Relaxed structures from a DFT study of an O vacancy near the interface of amorphous Al2O3 on amorphous In3GaZn2O8

They can include metastable forms and reference structures, such as a clean host or a free molecule. Learned potentials proposed many of the starting structures, and made any amorphous part.

A periodic cell (Al52Ga10In30O157Zn20), relaxed in r2SCAN:
269
Lattice="11 0 0 0 11 0 0 0 26.1985" pbc="T T T"
O 0.372 10.068 0.235
O 7.578 9.421 0.347
In 8.258 3.418 0.469
Zn 3.576 0.288 0.739
In 2.599 3.687 0.672
O 5.571 7.146 0.663
Zn 6.895 0.183 0.806
O 9.395 5.049 0.916
Ga 5.77 5.244 1.042
In 3.493 7.451 1.115
O 6.003 3.088 1.195
O 1.351 7.728 1.158
In 9.461 9.079 1.175
In 0.228 5.959 1.408
O 3.912 5.174 1.46
Zn 0.053 2.264 1.685
O 3.311 9.655 1.745
O 9.171 2.15 1.806
O 3.365 1.957 1.905
Zn 1.36 9.687 2.047
O 1.089 3.856 2.24
O 9.623 7.383 2.423
O 5.955 10.963 2.53
O 6.759 5.57 2.638
O 0.848 0.659 2.702
Zn 8.704 5.567 2.652
O 9.03 10.38 2.803
In 5.383 2.017 2.876
O 4.071 7.275 3.15
Ga 2.389 1.416 3.417
Zn 4.188 5.163 3.443
In 4.419 9.466 3.538
O 0.789 6.406 3.585
Zn 9.024 2.56 3.667
O 0.491 9.274 3.823
O 7.244 1.838 3.982
O 9.626 4.397 4.011
Ga 10.434 10.835 3.954
Ga 10.449 7.618 4.136
O 3.679 0.367 4.248
O 4.839 3.505 4.255
In 0.801 4.383 4.311
In 7.433 10.629 4.265
In 6.71 6.739 4.395
Zn 2.539 7.096 4.432
O 6.194 8.915 4.602
O 1.919 2.571 4.771
O 2.743 5.225 4.847
O 10.228 1.454 4.879
O 8.743 7.076 4.993
O 3.268 8.687 5.327
O 9.304 10.072 5.549
O 7.078 4.715 5.551
In 6.511 2.625 5.772
Zn 1.441 9.186 5.791
O 5.316 6.532 5.891
In 3.453 3.713 6.018
O 0.163 7.757 5.981
In 9.086 4.877 6.052
Zn 3.62 0.309 6.215
O 7.115 0.541 6.272
Zn 1.023 1.692 6.253
O 0.15 4.455 6.464
O 4.629 2.012 6.561
In 5.08 8.378 6.628
O 1.645 10.851 6.701
In 9.203 0.903 6.758
O 8.396 2.929 6.938
In 9.162 8.346 6.853
Zn 6.098 5.288 7.153
Zn 0.524 6.263 7.307
O 4.708 10.242 7.421
O 2.243 2.829 7.56
O 9.42 6.336 7.596
O 7.218 8.763 7.707
O 4.428 4.472 7.844
O 10.92 1.45 7.858
In 6.608 10.891 8.248
Ga 0.754 10.53 8.458
In 4.054 2.404 8.638
In 0.525 3.479 8.566
O 10.227 9.253 8.569
O 4.785 7.594 8.69
O 8.526 0.621 8.843
O 1.992 9.111 8.794
O 6.944 4.939 8.906
In 7.874 2.876 8.968
O 6.048 1.815 9.06
Zn 1.748 7.224 9.139
Zn 8.764 5.683 9.26
In 3.876 9.64 9.331
O 3.394 0.682 9.577
In 6.652 8 9.634
O 9.673 3.95 9.669
In 4.713 5.471 9.684
O 5.882 9.913 10.121
O 0.508 0.176 10.187
Ga 10.069 8.392 10.224
O 1.569 3.864 10.37
O 8.509 7.296 10.366
O 4.457 3.45 10.571
O 3.067 6.548 10.636
In 9.533 0.545 10.741
O 0.389 7.236 10.66
Zn 2.213 0.304 11.015
O 7.978 2.136 11.019
Zn 5.964 2.159 11.054
O 5.898 6.563 11.12
Ga 2.891 3.235 11.547
In 1.332 5.635 11.59
O 9.623 9.599 11.616
O 3.303 9.654 11.726
In 9.317 3.505 11.832
Zn 5.304 10.396 12.052
Zn 7.661 6.568 12.153
In 4.275 7.455 12.159
O 2.337 1.684 12.354
O 10.227 1.619 12.512
O 5.369 1.2 12.566
O 7.814 4.715 12.633
O 10.787 4.699 12.621
O 2.859 4.624 12.744
O 5.804 8.726 12.791
Ga 9.787 8.926 13.331
Ga 0.845 1.509 13.405
O 8.405 7.715 13.549
In 2.292 9.376 13.56
O 0.458 8.223 13.783
O 3.248 7.536 13.925
Ga 5.934 1.76 14.227
O 5.591 3.671 14.173
Al 7.364 4.188 14.265
Al 10.948 4.367 14.326
Zn 3.834 4.46 14.346
O 7.749 2.392 14.395
O 1.197 10.98 14.38
In 6.86 8.775 14.552
O 0.693 2.815 14.67
O 9.394 10.039 14.816
O 6.465 10.823 14.774
O 1.125 5.501 14.871
O 9.349 4.562 15.032
Al 0.659 7.153 15.194
In 8.984 1.063 15.365
O 7.104 5.635 15.375
O 2.993 9.485 15.597
O 3.917 5.834 15.826
Al 3.563 7.729 15.821
O 10.035 7.301 15.928
O 5.499 7.749 15.905
O 5.205 1.642 16.027
Al 8.792 5.989 15.955
Al 1.71 10.572 16.144
O 2.868 3.554 16.189
Al 9.614 9.033 16.329
Al 5.616 5.909 16.404
O 1.884 7.187 16.427
Al 6.109 0.179 16.469
Al 1.105 2.647 16.458
Al 2.164 5.284 16.485
O 7.908 8.592 16.561
O 10.264 2.058 16.698
O 1.943 1.156 16.82
O 0.202 9.766 16.881
O 7.81 0.383 16.977
Al 4.392 2.934 16.956
O 0.468 4.255 17.087
O 5.574 4.254 17.256
Al 9.68 3.604 17.425
O 5.391 9.893 17.401
O 8.771 5.184 17.537
Al 6.41 8.319 17.487
O 7.914 2.916 17.837
O 6.532 6.471 17.941
O 3.873 7.799 17.881
Al 7.142 4.498 18.106
O 2.516 10.296 18.195
O 2.425 5.326 18.294
Al 4.004 9.448 18.384
Al 7.842 1.299 18.473
O 4.077 2.087 18.465
Al 0.767 9.65 18.631
Al 2.445 1.148 18.702
O 1.333 2.575 18.811
Al 2.623 6.976 18.835
Al 1.04 4.394 19.019
O 6.351 0.659 19.179
O 10.076 3.502 19.216
O 1.261 8.04 19.15
O 6.737 8.596 19.241
O 10.072 9.124 19.232
O 10.965 5.772 19.432
O 9.253 0.94 19.46
O 0.704 0.217 19.569
Al 10.815 1.889 19.591
Al 7.137 6.864 19.681
O 7.404 4.796 19.862
Al 10.606 7.467 19.897
Al 4.964 1.611 19.982
Al 9.354 5.074 19.957
O 8.851 6.852 20.025
O 4.449 9.414 20.158
Al 6.299 10.033 20.312
Al 9.429 10.368 20.276
O 3.258 0.919 20.414
O 3.348 6.796 20.468
O 1.79 4.319 20.863
O 5.861 6.443 20.873
O 5.845 2.878 20.975
O 7.908 10.233 21.069
O 0.395 1.915 21.308
Al 6.071 4.688 21.326
Al 4.733 7.801 21.254
O 5.485 0.417 21.401
Al 0.903 0.196 21.482
Al 3.732 10.534 21.496
O 9.759 4.676 21.639
Al 2.88 5.524 21.591
O 0.082 7.455 21.619
O 2.038 9.832 21.57
O 10.362 10.396 21.754
O 6.083 8.83 21.956
Al 1.339 3.124 22.09
O 4.303 4.622 22.207
Al 6.447 1.708 22.307
Al 1.645 8.154 22.39
Al 0.045 5.768 22.529
O 3.573 8.21 22.592
O 8.12 2.282 22.678
Al 7.494 9.571 22.654
O 7.129 4.857 22.841
O 1.82 6.299 22.774
O 2.738 2.448 23.012
Al 8.765 4.074 22.978
O 0.57 4.041 23.339
O 3.926 10.902 23.321
O 0.985 0.43 23.445
Al 10.383 9.967 23.445
Al 4.112 3.445 23.534
O 8.906 8.877 23.481
O 6.975 0.074 23.563
O 5.549 2.404 23.702
O 9.793 5.888 23.809
Al 2.613 0.893 23.885
O 0.699 8.802 23.871
O 4.956 6.373 24.178
Al 4.114 7.861 24.219
Al 8.521 1.501 24.256
Al 6.521 5.725 24.281
Al 5.373 10.76 24.346
Al 9.209 7.374 24.46
O 9.789 0.293 24.569
O 9.288 3.328 24.593
O 5.379 9.055 24.823
O 7.52 7.077 24.89
Al 0.02 3.846 24.996
O 4.004 3.371 25.324
Al 0.487 0.599 25.363
O 2.796 8.054 25.354
O 2.313 0.684 25.566
Al 5.669 2.55 25.616
O 6.586 4.549 25.616
Al 0.997 8.422 25.642
O 7.442 1.732 25.664
O 5.177 0.707 25.845
O 10.235 7.794 25.821
O 0.348 2.303 25.897
O 1.089 4.914 25.941
Al 6.538 8.191 25.868

A periodic cell (Al52Ga10In30O157Zn20, charge +1, net moment 1 μB), relaxed in r2SCAN:
269
Lattice="11 0 0 0 11 0 0 0 26.1985" pbc="T T T"
O 0.416 10.132 0.227
In 8.347 3.413 0.35
O 7.571 9.399 0.356
In 2.585 3.704 0.63
O 5.607 7.091 0.649
Zn 3.548 0.322 0.731
Zn 6.86 0.152 0.816
O 9.429 5.07 0.906
Ga 5.787 5.189 1.053
In 3.531 7.445 1.108
O 5.988 3.094 1.194
O 1.388 7.773 1.186
In 9.463 9.121 1.195
In 0.247 6.011 1.399
O 3.918 5.169 1.466
Zn 0.053 2.333 1.636
O 3.329 9.682 1.736
O 9.172 2.205 1.799
O 3.366 1.987 1.907
Zn 1.374 9.727 2.033
O 1.097 3.899 2.239
O 9.609 7.404 2.445
Zn 8.715 5.56 2.629
O 5.954 10.974 2.556
O 0.838 0.703 2.695
O 6.775 5.557 2.658
O 9.024 10.427 2.796
In 5.381 2.039 2.873
O 4.102 7.29 3.147
Ga 2.382 1.454 3.405
Zn 4.182 5.167 3.436
In 4.43 9.494 3.525
Zn 9.018 2.6 3.65
O 0.791 6.449 3.611
O 0.48 9.313 3.823
Ga 10.44 10.891 3.92
O 7.248 1.862 3.983
O 9.648 4.424 4.051
Ga 10.438 7.652 4.138
O 3.662 0.392 4.246
O 4.841 3.522 4.269
In 0.811 4.416 4.298
In 7.43 10.652 4.263
In 6.712 6.753 4.387
Zn 2.555 7.121 4.401
O 6.199 8.931 4.61
O 1.911 2.606 4.768
O 10.226 1.486 4.881
O 2.742 5.254 4.864
O 8.748 7.099 5.029
O 3.275 8.707 5.311
O 9.287 10.095 5.539
O 7.085 4.736 5.572
Zn 1.453 9.248 5.72
In 6.509 2.653 5.764
O 5.324 6.554 5.897
In 3.444 3.723 6.015
O 0.171 7.825 5.999
In 9.089 4.894 6.079
Zn 3.631 0.337 6.203
Zn 1.016 1.695 6.223
O 7.101 0.569 6.274
O 4.631 2.039 6.57
O 0.175 4.501 6.557
In 5.075 8.403 6.617
In 9.186 0.919 6.737
O 1.655 10.875 6.692
In 9.13 8.384 6.845
O 8.409 2.948 6.947
Zn 6.08 5.305 7.157
Zn 0.452 6.341 7.237
O 4.708 10.268 7.416
O 2.232 2.828 7.559
O 9.435 6.375 7.63
O 7.201 8.776 7.717
O 10.912 1.426 7.835
O 4.4 4.503 7.855
In 6.61 10.907 8.246
Ga 0.741 10.548 8.426
In 4.048 2.419 8.637
In 0.5 3.391 8.587
O 10.234 9.248 8.558
O 4.749 7.623 8.7
O 2.011 9.135 8.74
O 8.531 0.622 8.834
O 6.939 4.944 8.906
In 7.869 2.875 8.971
O 6.042 1.824 9.06
Zn 8.76 5.678 9.277
Zn 1.826 7.34 9.256
In 3.89 9.685 9.325
O 3.387 0.705 9.591
In 6.626 8.013 9.64
O 9.674 3.94 9.67
In 4.727 5.459 9.701
O 5.889 9.935 10.127
O 0.514 0.189 10.157
Ga 10.042 8.37 10.197
O 1.584 3.881 10.336
O 8.478 7.3 10.365
O 0.32 7.098 10.504
O 4.456 3.451 10.572
O 3.043 6.541 10.643
In 9.536 0.529 10.733
Zn 2.2 0.303 11.022
O 7.973 2.118 11.012
Zn 5.96 2.149 11.057
O 5.878 6.566 11.121
Ga 2.888 3.228 11.541
In 1.319 5.61 11.609
O 9.673 9.575 11.599
O 3.284 9.637 11.709
In 9.298 3.482 11.845
Zn 5.304 10.399 12.066
Zn 7.65 6.564 12.158
In 4.271 7.457 12.17
O 2.315 1.689 12.349
O 10.23 1.603 12.491
O 5.348 1.203 12.567
O 7.789 4.706 12.607
O 10.784 4.668 12.616
O 2.859 4.617 12.738
O 5.798 8.727 12.789
Ga 9.784 8.924 13.332
Ga 0.833 1.497 13.418
O 8.393 7.726 13.531
In 2.29 9.37 13.564
O 0.456 8.191 13.742
O 3.233 7.522 13.919
Ga 5.929 1.763 14.226
O 5.59 3.67 14.165
Al 7.368 4.19 14.258
Al 10.931 4.348 14.329
Zn 3.832 4.454 14.349
O 7.75 2.386 14.382
O 1.19 10.963 14.378
In 6.852 8.769 14.557
O 0.657 2.793 14.688
O 9.398 10.037 14.814
O 6.46 10.819 14.768
O 1.113 5.481 14.864
O 9.316 4.572 14.976
Al 0.652 7.136 15.175
In 8.969 1.062 15.386
O 7.09 5.641 15.36
O 2.992 9.476 15.591
O 3.912 5.827 15.824
Al 3.558 7.721 15.832
Al 8.782 5.977 15.941
O 10.026 7.292 15.903
O 5.493 7.745 15.907
O 5.196 1.639 16.02
O 2.852 3.547 16.19
Al 1.707 10.554 16.155
Al 9.613 9.021 16.323
Al 5.613 5.903 16.405
O 1.873 7.179 16.41
Al 6.093 0.172 16.461
Al 1.085 2.637 16.484
Al 2.153 5.277 16.483
O 7.906 8.589 16.558
O 10.244 2.051 16.729
O 1.927 1.142 16.818
O 0.196 9.747 16.886
O 7.789 0.379 16.983
Al 4.381 2.929 16.954
O 0.444 4.252 17.099
O 5.571 4.246 17.256
O 5.386 9.887 17.403
Al 9.668 3.591 17.477
O 8.758 5.162 17.513
Al 6.411 8.316 17.489
O 7.905 2.899 17.873
O 6.534 6.465 17.943
O 3.864 7.795 17.872
Al 7.139 4.488 18.113
O 2.51 10.276 18.186
O 2.414 5.323 18.288
Al 4.005 9.44 18.392
Al 7.834 1.277 18.49
O 4.064 2.065 18.453
Al 0.761 9.631 18.638
Al 2.428 1.126 18.699
O 1.317 2.564 18.795
Al 2.627 6.967 18.836
Al 1.045 4.387 19.032
O 6.348 0.632 19.207
O 1.259 8.02 19.156
O 6.747 8.592 19.243
O 10.061 3.492 19.267
O 10.077 9.109 19.255
O 9.25 0.918 19.473
O 10.962 5.748 19.482
O 0.713 0.207 19.569
Al 10.81 1.872 19.598
Al 7.146 6.86 19.681
O 7.41 4.787 19.87
Al 10.613 7.453 19.924
Al 4.945 1.584 19.962
Al 9.353 5.066 20.027
O 8.854 6.844 20.05
O 4.458 9.401 20.166
Al 6.308 10.012 20.335
Al 9.43 10.35 20.297
O 3.265 0.887 20.409
O 3.37 6.785 20.455
O 1.822 4.294 20.837
O 5.827 2.872 20.935
O 5.871 6.436 20.869
O 7.915 10.208 21.1
O 0.403 1.907 21.309
Al 6.056 4.687 21.308
Al 4.741 7.787 21.253
O 5.483 0.397 21.433
Al 0.907 0.187 21.489
Al 3.73 10.506 21.516
Al 2.901 5.506 21.567
O 0.095 7.438 21.644
O 2.036 9.822 21.578
O 9.71 4.7 21.737
O 10.371 10.386 21.768
O 6.096 8.802 21.96
Al 1.377 3.105 22.075
O 4.318 4.605 22.189
Al 6.385 1.734 22.253
Al 1.665 8.141 22.403
Al 0.105 5.758 22.571
O 3.595 8.221 22.592
O 8.087 2.143 22.67
Al 7.527 9.486 22.666
O 7.119 4.78 22.822
O 1.88 6.3 22.755
Al 8.683 3.871 22.912
O 2.777 2.419 22.978
O 0.649 4.05 23.308
O 3.921 10.877 23.352
O 0.987 0.427 23.459
Al 4.122 3.438 23.527
O 8.957 8.826 23.486
Al 10.424 9.945 23.459
O 7.017 10.961 23.648
O 5.556 2.379 23.693
Al 2.618 0.899 23.894
O 0.738 8.791 23.889
O 10.123 5.939 24.028
O 5.006 6.354 24.145
Al 8.345 1.215 24.218
Al 4.133 7.825 24.213
Al 6.561 5.683 24.271
Al 5.366 10.709 24.372
O 9.258 3.455 24.546
Al 9.296 7.362 24.517
O 9.778 0.252 24.573
O 5.398 9.007 24.831
Al 10.959 4.07 24.931
O 7.586 7.027 24.876
O 4.022 3.383 25.31
Al 0.461 0.693 25.353
O 2.826 8.042 25.361
O 2.296 0.818 25.581
Al 5.679 2.554 25.621
O 6.604 4.507 25.605
O 7.438 1.702 25.665
Al 1.033 8.462 25.664
O 5.173 0.693 25.849
O 0.276 2.415 25.851
O 1.132 4.987 25.943
O 10.259 7.865 25.893
Al 6.575 8.138 25.856

A periodic cell (Al52Ga10In30O157Zn20, charge +2), relaxed in HSE06:
269
Lattice="11 0 0 0 11 0 0 0 26.1985" pbc="T T T"
O 0.363 10.144 0.203
In 8.331 3.417 0.34
O 7.572 9.418 0.329
O 5.619 7.113 0.645
Zn 3.569 0.307 0.697
In 2.644 3.705 0.668
Zn 6.824 0.153 0.799
O 9.397 5.032 1.018
Ga 5.809 5.218 1.051
In 3.548 7.468 1.089
O 1.403 7.842 1.147
O 6.033 3.107 1.184
In 0.048 6.263 1.168
In 9.452 9.2 1.158
O 3.944 5.181 1.47
Zn 0.03 2.176 1.555
O 3.361 9.664 1.709
O 3.481 1.939 1.847
O 9.165 2.214 1.783
Zn 1.407 9.757 2.027
O 1.353 3.382 2.359
O 9.583 7.464 2.389
O 5.969 10.994 2.567
O 0.856 0.629 2.697
Zn 8.721 5.53 2.725
O 6.774 5.597 2.687
O 9.032 10.435 2.809
In 5.394 2.063 2.86
O 4.086 7.299 3.124
Ga 2.328 1.635 3.303
Zn 4.23 5.212 3.46
O 0.754 6.404 3.492
In 4.413 9.557 3.512
Zn 9.043 2.56 3.639
O 0.482 9.278 3.822
Ga 10.461 10.867 3.92
O 7.245 1.883 3.982
In 0.859 4.389 4.14
O 9.713 4.382 4.12
Ga 10.444 7.647 4.075
O 3.59 0.449 4.187
In 7.432 10.671 4.244
O 4.814 3.535 4.264
Zn 2.526 7.125 4.322
In 6.746 6.827 4.375
O 6.188 8.963 4.583
O 1.905 2.627 4.835
O 10.232 1.455 4.875
O 2.691 5.271 4.877
O 8.782 7.13 4.973
O 3.285 8.701 5.27
O 9.297 10.085 5.549
O 7.107 4.714 5.593
Zn 1.486 9.278 5.68
In 6.509 2.657 5.752
O 5.383 6.575 5.876
In 3.414 3.733 6.025
O 0.223 7.826 5.968
Zn 3.654 0.399 6.121
In 9.093 4.784 6.122
O 7.122 0.575 6.249
Zn 1.035 1.675 6.242
O 4.65 2.087 6.573
In 5.053 8.408 6.574
In 9.197 0.905 6.724
O 1.669 10.86 6.705
O 0.176 4.462 6.766
In 9.115 8.391 6.82
O 8.413 2.91 6.964
Zn 0.318 6.309 7.014
Zn 6.071 5.302 7.154
O 4.747 10.3 7.329
O 2.26 2.798 7.605
O 9.383 6.377 7.58
O 7.207 8.788 7.708
O 10.91 1.398 7.826
O 4.366 4.552 7.863
In 6.646 10.915 8.212
Ga 0.73 10.513 8.408
O 10.245 9.187 8.547
In 4.076 2.437 8.641
In 0.505 3.307 8.636
O 4.752 7.653 8.675
O 2.038 9.149 8.74
O 8.547 0.606 8.831
O 6.936 4.918 8.894
In 7.878 2.858 8.98
O 6.056 1.818 9.052
Zn 8.743 5.646 9.242
In 3.94 9.762 9.194
In 6.617 7.996 9.601
O 3.473 0.723 9.664
O 9.673 3.926 9.687
In 4.665 5.511 9.698
O 0.5 0.166 10.127
O 5.905 9.922 10.094
Ga 9.99 8.354 10.201
O 1.598 3.868 10.333
O 8.458 7.271 10.332
Zn 1.944 8.094 10.29
O 4.451 3.484 10.563
In 9.546 0.524 10.733
O 0.315 7.17 10.671
O 3.061 6.536 10.794
Zn 2.19 0.272 11.002
O 7.981 2.106 11.005
Zn 5.964 2.22 11.061
O 5.873 6.59 11.111
Ga 2.899 3.196 11.547
In 1.306 5.542 11.615
O 2.908 9.406 11.606
O 9.631 9.575 11.593
In 9.289 3.46 11.864
Zn 5.559 10.445 12.002
Zn 7.664 6.538 12.149
O 2.309 1.655 12.328
In 4.319 7.396 12.276
O 10.259 1.604 12.453
O 5.403 1.206 12.556
O 10.77 4.643 12.629
O 7.785 4.687 12.613
O 2.826 4.549 12.767
O 5.707 8.795 12.836
Ga 9.758 8.931 13.34
Ga 0.841 1.489 13.422
O 8.328 7.776 13.497
In 2.247 9.319 13.604
O 0.412 8.185 13.785
O 3.232 7.502 13.964
Ga 5.938 1.759 14.244
O 5.59 3.655 14.166
Al 7.367 4.177 14.271
Al 10.922 4.335 14.346
O 7.759 2.375 14.39
Zn 3.808 4.404 14.388
O 1.199 10.956 14.378
In 6.822 8.781 14.585
O 0.646 2.778 14.695
O 9.39 10.05 14.819
O 6.457 10.827 14.786
O 1.094 5.475 14.876
O 9.303 4.567 14.975
Al 0.621 7.121 15.207
In 8.954 1.062 15.424
O 7.082 5.627 15.369
O 2.967 9.454 15.605
O 3.905 5.812 15.848
O 9.988 7.283 15.91
Al 3.541 7.702 15.863
O 5.487 7.731 15.912
O 5.193 1.639 16.03
Al 8.768 5.954 15.956
O 2.85 3.538 16.196
Al 1.696 10.549 16.161
Al 9.597 9.019 16.32
Al 5.607 5.89 16.419
O 1.852 7.156 16.432
Al 6.085 0.175 16.481
Al 1.07 2.63 16.499
Al 2.139 5.265 16.5
O 7.887 8.612 16.554
O 10.232 2.055 16.738
O 1.913 1.136 16.824
O 0.184 9.736 16.881
O 7.776 0.386 17
Al 4.378 2.925 16.971
O 0.437 4.247 17.103
O 5.571 4.239 17.273
O 5.378 9.877 17.402
Al 9.666 3.586 17.5
O 8.756 5.152 17.523
Al 6.404 8.309 17.493
O 7.906 2.901 17.894
O 6.537 6.46 17.944
O 3.851 7.789 17.87
Al 7.138 4.487 18.126
O 2.501 10.271 18.182
O 2.403 5.313 18.3
Al 3.994 9.435 18.385
Al 7.826 1.282 18.504
O 4.053 2.057 18.46
Al 0.755 9.624 18.631
Al 2.418 1.12 18.699
O 1.311 2.563 18.792
Al 2.612 6.96 18.834
Al 1.034 4.383 19.044
O 6.337 0.633 19.203
O 1.254 8.019 19.158
O 6.736 8.581 19.242
O 10.075 9.103 19.245
O 10.067 3.496 19.282
O 9.25 0.921 19.469
O 10.957 5.748 19.491
O 0.71 0.207 19.556
Al 10.81 1.873 19.599
Al 7.147 6.854 19.684
O 7.412 4.793 19.881
Al 10.612 7.452 19.927
Al 4.936 1.579 19.966
Al 9.354 5.071 20.045
O 8.854 6.843 20.06
O 4.454 9.403 20.154
Al 6.301 10.013 20.323
Al 9.43 10.35 20.274
O 3.257 0.88 20.41
O 3.369 6.783 20.448
O 1.815 4.299 20.85
O 5.822 2.878 20.933
O 5.87 6.436 20.871
O 7.915 10.206 21.076
Al 4.74 7.789 21.234
O 0.414 1.907 21.303
Al 6.056 4.691 21.315
O 5.485 0.406 21.427
Al 0.916 0.187 21.461
Al 3.729 10.497 21.504
Al 2.903 5.509 21.566
O 0.103 7.441 21.642
O 2.036 9.819 21.571
O 10.376 10.39 21.736
O 9.721 4.7 21.754
O 6.09 8.812 21.942
Al 1.375 3.107 22.08
Al 6.384 1.751 22.244
O 4.317 4.608 22.198
Al 1.669 8.141 22.385
Al 0.115 5.763 22.577
O 3.597 8.226 22.573
Al 7.523 9.489 22.637
O 8.083 2.162 22.689
O 7.121 4.789 22.826
O 1.887 6.307 22.754
Al 8.687 3.889 22.934
O 2.775 2.419 22.983
O 0.671 4.054 23.333
O 3.923 10.874 23.33
O 0.985 0.428 23.43
Al 10.418 9.946 23.413
Al 4.121 3.434 23.524
O 8.954 8.836 23.46
O 7.018 10.956 23.624
O 5.552 2.378 23.69
Al 2.619 0.887 23.87
O 0.731 8.809 23.876
O 10.142 5.98 24.02
O 5.017 6.379 24.147
Al 8.322 1.186 24.199
Al 4.142 7.843 24.191
Al 6.564 5.699 24.266
Al 5.369 10.718 24.339
O 9.767 0.241 24.525
Al 9.299 7.385 24.479
O 9.268 3.514 24.572
O 5.403 9.022 24.815
Al 10.992 3.987 24.949
O 7.598 7.044 24.863
Al 0.458 0.659 25.281
O 4.024 3.383 25.309
O 2.837 8.054 25.342
O 2.288 0.744 25.548
O 7.444 1.709 25.643
Al 5.685 2.558 25.612
O 6.608 4.538 25.608
Al 1.064 8.53 25.633
O 5.189 0.693 25.819
O 0.266 2.35 25.8
Al 6.577 8.149 25.832
O 10.268 7.852 25.892
O 1.057 4.9 26.089
